Relaxed structures: P63/mmc MoSe2(0001) on Pm-3m CsCl(100)

10 cells of MoSe2(0001) on 6 of CsCl(100), with [1-100] along [011]; the film is strained by +4.9% and +0.9% in the plane and −1.3% along its normal. The learned potential PET-MAD placed the film on the substrate, for up to three pairs of terminations. DFT then relaxed up to 6 Å on each side of the interface, with the rest of the substrate held and the rest of the film rigid, and the same atoms of each slab alone.

The interface (30 Cl, 30 Cs, 40 Mo and 80 Se atoms), relaxed in r2SCAN+rVV10:
180
Lattice="4.0925 4.0925 0 -12.2774 12.2774 0 0 0 60.48" pbc="T T F"
Cs 0.005 8.167 7.334
Cs -4.088 12.259 7.334
Cs -8.18 16.352 7.334
Cl -2.034 2.037 9.009
Cl -6.127 6.13 9.009
Cl -2.047 6.129 9.005
Cl -10.219 10.222 9.009
Cl -6.139 10.222 9.005
Cl -10.232 14.314 9.005
Cs 0.004 4.089 10.933
Cs -4.088 8.181 10.933
Cs -8.18 12.274 10.933
Cs -4.089 4.089 11.218
Cs -8.181 8.181 11.218
Cs -12.274 12.274 11.218
Cl -2.046 2.046 13.142
Cl 2.046 2.046 13.142
Cl -6.139 6.139 13.142
Cl -2.046 6.139 13.142
Cl -10.231 10.231 13.142
Cl -6.139 10.231 13.142
Cs 0 0 15.188
Cs -4.093 4.093 15.188
Cs 0 4.093 15.188
Cs -8.185 8.185 15.188
Cs -4.092 8.185 15.188
Cs -8.185 12.277 15.188
Cl -2.046 2.046 17.234
Cl 2.046 2.046 17.234
Cl -6.139 6.139 17.234
Cl -2.046 6.139 17.234
Cl -10.231 10.231 17.234
Cl -6.139 10.231 17.234
Cs 0 0 19.281
Cs -4.093 4.093 19.281
Cs 0 4.093 19.281
Cs -8.185 8.185 19.281
Cs -4.092 8.185 19.281
Cs -8.185 12.277 19.281
Cl -2.046 2.046 21.327
Cl 2.046 2.046 21.327
Cl -6.139 6.139 21.327
Cl -2.046 6.139 21.327
Cl -10.231 10.231 21.327
Cl -6.139 10.231 21.327
Cs -0.001 4.096 23.239
Cs -4.094 8.184 23.238
Cs -8.195 12.271 23.234
Cs -4.09 4.099 23.59
Cs -4.107 12.271 23.568
Cs -8.191 16.36 23.569
Cl -6.162 10.224 25.446
Cl -10.238 14.308 25.448
Cl -2.023 2.063 25.458
Cl -2.04 6.148 25.485
Cl -6.14 6.153 25.458
Cl -6.193 14.271 25.463
Cs 0.045 4.106 27.044
Cs -4.102 8.215 27.041
Cs -8.258 12.206 27.036
Se -0.751 2.646 30.443
Se 2.53 3.47 30.428
Se -3.199 5.109 30.432
Se 0.071 5.934 30.44
Se -5.662 7.558 30.442
Se -2.373 8.38 30.442
Se -8.11 10.018 30.433
Se -4.837 10.837 30.427
Se -10.566 12.476 30.433
Se -7.285 13.302 30.448
Mo -0.19 0.748 32.059
Mo -2.647 3.211 32.063
Mo 0.63 4.026 32.057
Mo -5.096 5.662 32.064
Mo -1.829 6.478 32.064
Mo -7.56 8.118 32.059
Mo -4.282 8.938 32.057
Mo -10.005 10.581 32.062
Mo -6.734 11.39 32.058
Mo -9.196 13.851 32.059
Se -0.744 2.651 33.683
Se 2.527 3.471 33.684
Se -3.2 5.107 33.691
Se 0.074 5.924 33.686
Se -5.657 7.565 33.684
Se -2.383 8.382 33.686
Se -8.107 10.02 33.685
Se -4.838 10.836 33.683
Se -10.566 12.477 33.685
Se -7.29 13.294 33.683
Se -0.169 0.77 36.895
Se -2.625 3.226 36.895
Se 0.649 4.044 36.895
Se -5.08 5.681 36.895
Se -1.806 6.5 36.895
Se -7.536 8.137 36.895
Se -4.262 8.955 36.895
Se -9.991 10.592 36.895
Se -6.717 11.411 36.895
Se -9.173 13.866 36.895
Mo -0.723 2.672 38.526
Mo 2.551 3.49 38.526
Mo -3.178 5.128 38.526
Mo 0.096 5.946 38.526
Mo -5.634 7.583 38.526
Mo -2.36 8.402 38.526
Mo -8.089 10.039 38.526
Mo -4.815 10.857 38.526
Mo -10.545 12.494 38.526
Mo -7.271 13.312 38.526
Se -0.17 0.77 40.157
Se -2.626 3.225 40.157
Se 0.648 4.044 40.157
Se -5.081 5.681 40.157
Se -1.807 6.499 40.157
Se -7.537 8.136 40.157
Se -4.263 8.955 40.157
Se -9.992 10.592 40.157
Se -6.718 11.41 40.157
Se -9.174 13.866 40.157
Se -0.725 2.668 43.383
Se 2.55 3.486 43.383
Se -3.18 5.123 43.383
Se 0.094 5.942 43.383
Se -5.636 7.579 43.383
Se -2.361 8.397 43.383
Se -8.091 10.034 43.383
Se -4.817 10.853 43.383
Se -10.546 12.49 43.383
Se -7.272 13.308 43.383
Mo -0.171 0.766 45.011
Mo -2.626 3.222 45.011
Mo 0.648 4.04 45.011
Mo -5.082 5.677 45.011
Mo -1.808 6.496 45.011
Mo -7.537 8.133 45.011
Mo -4.263 8.951 45.011
Mo -9.993 10.588 45.011
Mo -6.719 11.407 45.011
Mo -9.174 13.862 45.011
Se -0.723 2.667 46.64
Se 2.551 3.486 46.64
Se -3.179 5.122 46.64
Se 0.095 5.941 46.64
Se -5.634 7.578 46.64
Se -2.36 8.396 46.64
Se -8.09 10.033 46.64
Se -4.816 10.852 46.64
Se -10.545 12.489 46.64
Se -7.271 13.307 46.64
Se -0.162 0.786 49.875
Se -2.618 3.242 49.875
Se 0.656 4.06 49.875
Se -5.073 5.697 49.875
Se -1.799 6.516 49.875
Se -7.529 8.153 49.875
Se -4.255 8.971 49.875
Se -9.984 10.608 49.875
Se -6.71 11.427 49.875
Se -9.166 13.882 49.875
Mo -0.716 2.688 51.495
Mo 2.558 3.506 51.495
Mo -3.171 5.143 51.495
Mo 0.102 5.962 51.495
Mo -5.627 7.599 51.495
Mo -2.353 8.417 51.495
Mo -8.082 10.054 51.495
Mo -4.808 10.873 51.495
Mo -10.538 12.51 51.495
Mo -7.264 13.328 51.495
Se -0.16 0.787 53.12
Se -2.615 3.243 53.12
Se 0.659 4.061 53.12
Se -5.071 5.698 53.12
Se -1.797 6.517 53.12
Se -7.526 8.154 53.12
Se -4.252 8.972 53.12
Se -9.982 10.609 53.12
Se -6.708 11.428 53.12
Se -9.163 13.883 53.12

The strained slab of P63/mmc MoSe2(0001) alone (40 Mo and 80 Se atoms), relaxed in r2SCAN+rVV10:
120
Lattice="4.0925 4.0925 0 -12.2774 12.2774 0 0 0 35.84" pbc="T T F"
Se -0.766 2.651 6.571
Se 2.508 3.47 6.571
Se -3.221 5.106 6.571
Se 0.053 5.925 6.571
Se -5.676 7.562 6.571
Se -2.402 8.381 6.571
Se -8.132 10.018 6.571
Se -4.858 10.836 6.571
Se -10.588 12.473 6.571
Se -7.314 13.292 6.571
Mo -0.21 0.751 8.194
Mo -2.666 3.206 8.194
Mo 0.608 4.025 8.194
Mo -5.121 5.662 8.194
Mo -1.847 6.48 8.194
Mo -7.576 8.117 8.194
Mo -4.302 8.936 8.194
Mo -10.032 10.573 8.194
Mo -6.758 11.392 8.194
Mo -9.214 13.847 8.194
Se -0.766 2.651 9.82
Se 2.508 3.47 9.82
Se -3.221 5.106 9.82
Se 0.053 5.925 9.82
Se -5.676 7.562 9.82
Se -2.402 8.381 9.82
Se -8.131 10.018 9.82
Se -4.857 10.836 9.82
Se -10.587 12.473 9.82
Se -7.313 13.292 9.82
Se -0.194 0.77 13.047
Se -2.649 3.226 13.047
Se 0.625 4.044 13.047
Se -5.105 5.681 13.047
Se -1.831 6.5 13.047
Se -7.56 8.137 13.047
Se -4.286 8.955 13.047
Se -10.016 10.592 13.047
Se -6.742 11.411 13.047
Se -9.197 13.866 13.047
Mo -0.747 2.672 14.678
Mo 2.527 3.49 14.678
Mo -3.202 5.128 14.678
Mo 0.072 5.946 14.678
Mo -5.658 7.583 14.678
Mo -2.384 8.402 14.678
Mo -8.113 10.039 14.678
Mo -4.839 10.857 14.678
Mo -10.569 12.494 14.678
Mo -7.295 13.312 14.678
Se -0.195 0.77 16.309
Se -2.65 3.225 16.309
Se 0.624 4.044 16.309
Se -5.106 5.681 16.309
Se -1.832 6.499 16.309
Se -7.561 8.136 16.309
Se -4.287 8.955 16.309
Se -10.017 10.592 16.309
Se -6.742 11.41 16.309
Se -9.198 13.866 16.309
Se -0.749 2.668 19.535
Se 2.525 3.486 19.535
Se -3.204 5.123 19.535
Se 0.07 5.942 19.535
Se -5.66 7.579 19.535
Se -2.386 8.397 19.535
Se -8.115 10.034 19.535
Se -4.841 10.853 19.535
Se -10.571 12.49 19.535
Se -7.297 13.308 19.535
Mo -0.195 0.766 21.164
Mo -2.651 3.222 21.164
Mo 0.623 4.04 21.164
Mo -5.106 5.677 21.164
Mo -1.832 6.496 21.164
Mo -7.562 8.133 21.164
Mo -4.287 8.951 21.164
Mo -10.017 10.588 21.164
Mo -6.743 11.407 21.164
Mo -9.198 13.862 21.164
Se -0.748 2.667 22.792
Se 2.526 3.485 22.792
Se -3.203 5.122 22.792
Se 0.071 5.941 22.792
Se -5.659 7.578 22.792
Se -2.385 8.396 22.792
Se -8.114 10.033 22.792
Se -4.84 10.852 22.792
Se -10.57 12.489 22.792
Se -7.296 13.307 22.792
Se -0.187 0.786 26.027
Se -2.642 3.242 26.027
Se 0.632 4.06 26.027
Se -5.098 5.697 26.027
Se -1.823 6.516 26.027
Se -7.553 8.153 26.027
Se -4.279 8.971 26.027
Se -10.008 10.608 26.027
Se -6.734 11.427 26.027
Se -9.19 13.882 26.027
Mo -0.74 2.688 27.647
Mo 2.534 3.506 27.647
Mo -3.196 5.143 27.647
Mo 0.078 5.962 27.647
Mo -5.651 7.599 27.647
Mo -2.377 8.417 27.647
Mo -8.107 10.054 27.647
Mo -4.833 10.873 27.647
Mo -10.562 12.51 27.647
Mo -7.288 13.328 27.647
Se -0.184 0.787 29.272
Se -2.64 3.243 29.272
Se 0.634 4.061 29.272
Se -5.095 5.698 29.272
Se -1.821 6.517 29.272
Se -7.551 8.154 29.272
Se -4.277 8.972 29.272
Se -10.006 10.609 29.272
Se -6.732 11.428 29.272
Se -9.188 13.883 29.272

The interface (30 Cl, 30 Cs, 40 Mo and 80 Se atoms), relaxed in r2SCAN+rVV10:
180
Lattice="4.0925 4.0925 0 -12.2774 12.2774 0 0 0 60.48" pbc="T T F"
Cl 2.041 2.044 7.609
Cl -2.051 6.137 7.609
Cl -6.144 10.229 7.609
Cs 0.008 4.099 9.295
Cs -4.085 8.192 9.295
Cs -0.001 8.181 9.302
Cs -8.177 12.284 9.295
Cs -4.093 12.274 9.302
Cs -8.186 16.366 9.302
Cl 2.045 6.139 11.286
Cl -2.048 10.231 11.286
Cl -6.14 14.324 11.286
Cl 2.039 2.044 11.439
Cl -2.054 6.137 11.439
Cl -6.146 10.229 11.439
Cs 0 0 13.395
Cs -4.093 4.093 13.395
Cs 0 4.093 13.395
Cs -8.185 8.185 13.395
Cs -4.092 8.185 13.395
Cs -8.185 12.277 13.395
Cl -2.046 2.046 15.441
Cl 2.046 2.046 15.441
Cl -6.139 6.139 15.441
Cl -2.046 6.139 15.441
Cl -10.231 10.231 15.441
Cl -6.139 10.231 15.441
Cs 0 0 17.487
Cs -4.093 4.093 17.487
Cs 0 4.093 17.487
Cs -8.185 8.185 17.487
Cs -4.092 8.185 17.487
Cs -8.185 12.277 17.487
Cl -2.046 2.046 19.533
Cl 2.046 2.046 19.533
Cl -6.139 6.139 19.533
Cl -2.046 6.139 19.533
Cl -10.231 10.231 19.533
Cl -6.139 10.231 19.533
Cs 0 0 21.58
Cs -4.093 4.093 21.58
Cs 0 4.093 21.58
Cs -8.185 8.185 21.58
Cs -4.092 8.185 21.58
Cs -8.185 12.277 21.58
Cl -2.054 2.053 23.512
Cl -10.212 10.247 23.486
Cl -2.049 10.22 23.515
Cl 2.057 2.062 23.734
Cl -2.051 6.13 23.793
Cl -6.133 10.24 23.752
Cs -12.251 12.295 25.625
Cs 0 4.079 25.711
Cs -8.184 8.209 25.676
Cs -4.133 8.157 25.688
Cs -0.005 8.172 25.748
Cs -8.101 12.368 25.674
Cl -10.129 10.365 27.207
Cl 2.079 6.083 27.253
Cl -2.125 10.214 27.261
Se -0.374 2.706 30.174
Se 2.885 3.51 30.164
Se -2.839 5.15 30.162
Se 0.41 5.967 30.185
Se -5.283 7.617 30.172
Se -2.021 8.402 30.179
Se -7.752 10.062 30.157
Se -4.485 10.878 30.162
Se -10.207 12.521 30.162
Se -6.95 13.317 30.183
Mo 0.17 0.795 31.787
Mo -2.288 3.246 31.787
Mo 0.99 4.072 31.802
Mo -4.744 5.703 31.785
Mo -1.474 6.519 31.814
Mo -7.197 8.161 31.782
Mo -3.918 8.983 31.798
Mo -9.659 10.611 31.78
Mo -6.382 11.429 31.8
Mo -8.838 13.888 31.8
Se -0.387 2.692 33.416
Se 2.893 3.516 33.419
Se -2.852 5.14 33.419
Se 0.436 5.97 33.428
Se -5.299 7.606 33.412
Se -2.021 8.43 33.425
Se -7.76 10.054 33.411
Se -4.475 10.884 33.417
Se -10.213 12.509 33.413
Se -6.934 13.334 33.421
Se 0.174 0.805 36.61
Se -2.281 3.26 36.61
Se 0.992 4.079 36.61
Se -4.737 5.716 36.61
Se -1.463 6.534 36.61
Se -7.192 8.171 36.61
Se -3.919 8.99 36.61
Se -9.648 10.627 36.61
Se -6.374 11.445 36.61
Se -8.829 13.901 36.61
Mo -0.379 2.706 38.24
Mo 2.895 3.525 38.24
Mo -2.835 5.162 38.24
Mo 0.439 5.98 38.24
Mo -5.29 7.617 38.24
Mo -2.016 8.436 38.24
Mo -7.746 10.073 38.24
Mo -4.472 10.891 38.24
Mo -10.201 12.528 38.24
Mo -6.927 13.347 38.24
Se 0.173 0.804 39.871
Se -2.282 3.26 39.871
Se 0.992 4.078 39.871
Se -4.738 5.715 39.871
Se -1.464 6.534 39.871
Se -7.193 8.171 39.871
Se -3.919 8.989 39.871
Se -9.649 10.626 39.871
Se -6.375 11.445 39.871
Se -8.83 13.9 39.871
Se -0.381 2.702 43.097
Se 2.893 3.52 43.097
Se -2.837 5.157 43.097
Se 0.437 5.976 43.097
Se -5.292 7.613 43.097
Se -2.018 8.431 43.097
Se -7.747 10.068 43.097
Se -4.473 10.887 43.097
Se -10.203 12.524 43.097
Se -6.929 13.342 43.097
Mo 0.173 0.801 44.726
Mo -2.283 3.256 44.726
Mo 0.991 4.075 44.726
Mo -4.738 5.712 44.726
Mo -1.464 6.53 44.726
Mo -7.194 8.167 44.726
Mo -3.92 8.986 44.726
Mo -9.649 10.623 44.726
Mo -6.375 11.441 44.726
Mo -8.831 13.897 44.726
Se -0.38 2.701 46.355
Se 2.894 3.52 46.355
Se -2.836 5.157 46.355
Se 0.439 5.975 46.355
Se -5.291 7.612 46.355
Se -2.017 8.431 46.355
Se -7.747 10.068 46.355
Se -4.472 10.886 46.355
Se -10.202 12.523 46.355
Se -6.928 13.342 46.355
Se 0.181 0.821 49.59
Se -2.274 3.276 49.59
Se 1 4.095 49.59
Se -4.73 5.731 49.59
Se -1.456 6.55 49.59
Se -7.185 8.187 49.59
Se -3.911 9.005 49.59
Se -9.641 10.643 49.59
Se -6.367 11.461 49.59
Se -8.822 13.916 49.59
Mo -0.373 2.722 51.209
Mo 2.901 3.541 51.209
Mo -2.828 5.178 51.209
Mo 0.446 5.996 51.209
Mo -5.284 7.633 51.209
Mo -2.01 8.451 51.209
Mo -7.739 10.088 51.209
Mo -4.465 10.907 51.209
Mo -10.195 12.544 51.209
Mo -6.921 13.363 51.209
Se 0.183 0.821 52.835
Se -2.272 3.277 52.835
Se 1.002 4.095 52.835
Se -4.728 5.732 52.835
Se -1.454 6.551 52.835
Se -7.183 8.188 52.835
Se -3.909 9.006 52.835
Se -9.639 10.643 52.835
Se -6.364 11.462 52.835
Se -8.82 13.917 52.835
